Relaxed structures: In0.125Ga0.875As/AlP on GaAs(001)

Each layer is strained to the substrate's lattice, and an alloy is one quasirandom cell.

A superlattice of the two layers (Al24As24Ga20In4P24), relaxed in r2SCAN:
96
Lattice="7.9917 0 0 0 7.9917 0 0 0 33.0643" pbc="T T T"
Ga 0.023 4.016 0.707
Ga 3.977 4.013 0.719
In 0.024 7.979 0.714
Ga 3.972 7.973 0.72
As 5.999 4.087 2.086
As 1.997 3.998 2.18
As 5.902 7.897 2.171
As 2.088 0.002 2.266
Ga 2.016 2.017 3.642
In 5.983 2.019 3.628
Ga 2.012 5.978 3.637
Ga 5.978 5.972 3.626
As 7.989 5.991 5.046
As 0.09 1.998 5.129
As 3.998 5.977 5.068
As 3.911 2.006 5.153
Ga 0.015 4.012 6.504
Ga 3.983 4.01 6.506
Ga 0.014 7.974 6.503
Ga 3.982 7.972 6.508
As 2.011 4.01 7.917
As 5.981 3.997 7.896
As 1.998 7.979 7.938
As 5.993 7.991 7.917
Ga 2.013 2.013 9.329
Ga 5.977 2.012 9.329
Ga 2.011 5.982 9.329
Ga 5.975 5.98 9.327
As 0.001 2.087 10.705
As 0.009 5.91 10.684
As 3.994 1.996 10.786
As 3.979 5.996 10.766
Ga 0.019 4.013 12.192
Ga 3.981 4.01 12.196
In 0.021 7.982 12.21
Ga 3.975 7.978 12.207
As 5.996 4.085 13.57
As 2.001 3.996 13.656
As 5.898 7.901 13.667
As 2.092 0.005 13.752
Ga 2.021 2.022 15.128
In 5.979 2.024 15.125
Ga 2.017 5.975 15.119
Ga 5.975 5.969 15.115
As 0 5.989 16.523
As 0.096 2.001 16.617
As 3.997 5.969 16.563
As 3.906 2.016 16.658
Al 0.018 4.015 17.984
Al 3.98 4.014 18.023
Al 0.017 7.971 17.974
Al 3.981 7.97 17.986
P 1.989 4.017 19.333
P 6.004 4 19.296
P 1.996 7.968 19.317
P 5.998 7.987 19.28
Al 1.995 1.994 20.612
Al 5.998 1.995 20.603
Al 1.995 5.996 20.649
Al 5.998 5.996 20.614
P 3.999 1.997 21.92
P 7.99 1.996 21.925
P 4.005 5.994 21.936
P 7.983 5.995 21.942
Al 3.999 0.003 23.241
Al 7.989 0.003 23.242
Al 3.999 3.993 23.242
Al 7.989 3.992 23.242
P 1.997 0.001 24.549
P 5.995 0.002 24.553
P 1.998 3.995 24.554
P 5.995 3.994 24.557
Al 1.995 1.995 25.865
Al 5.996 1.995 25.864
Al 1.995 5.997 25.865
Al 5.996 5.997 25.864
P 3.998 1.988 27.166
P 7.989 1.995 27.182
P 3.997 6.004 27.17
P 7.99 5.997 27.186
Al 3.998 0.003 28.496
Al 7.988 0.003 28.505
Al 3.998 3.993 28.455
Al 7.988 3.993 28.492
P 2 0.009 29.812
P 5.99 0.003 29.828
P 2.019 3.987 29.769
P 5.971 3.993 29.786
Al 2.016 2.018 31.115
Al 5.974 2.018 31.126
Al 2.014 5.975 31.078
Al 5.973 5.975 31.114
P 0.018 5.896 32.343
P 0.004 2.099 32.381
P 3.971 5.992 32.434
P 3.99 1.999 32.472
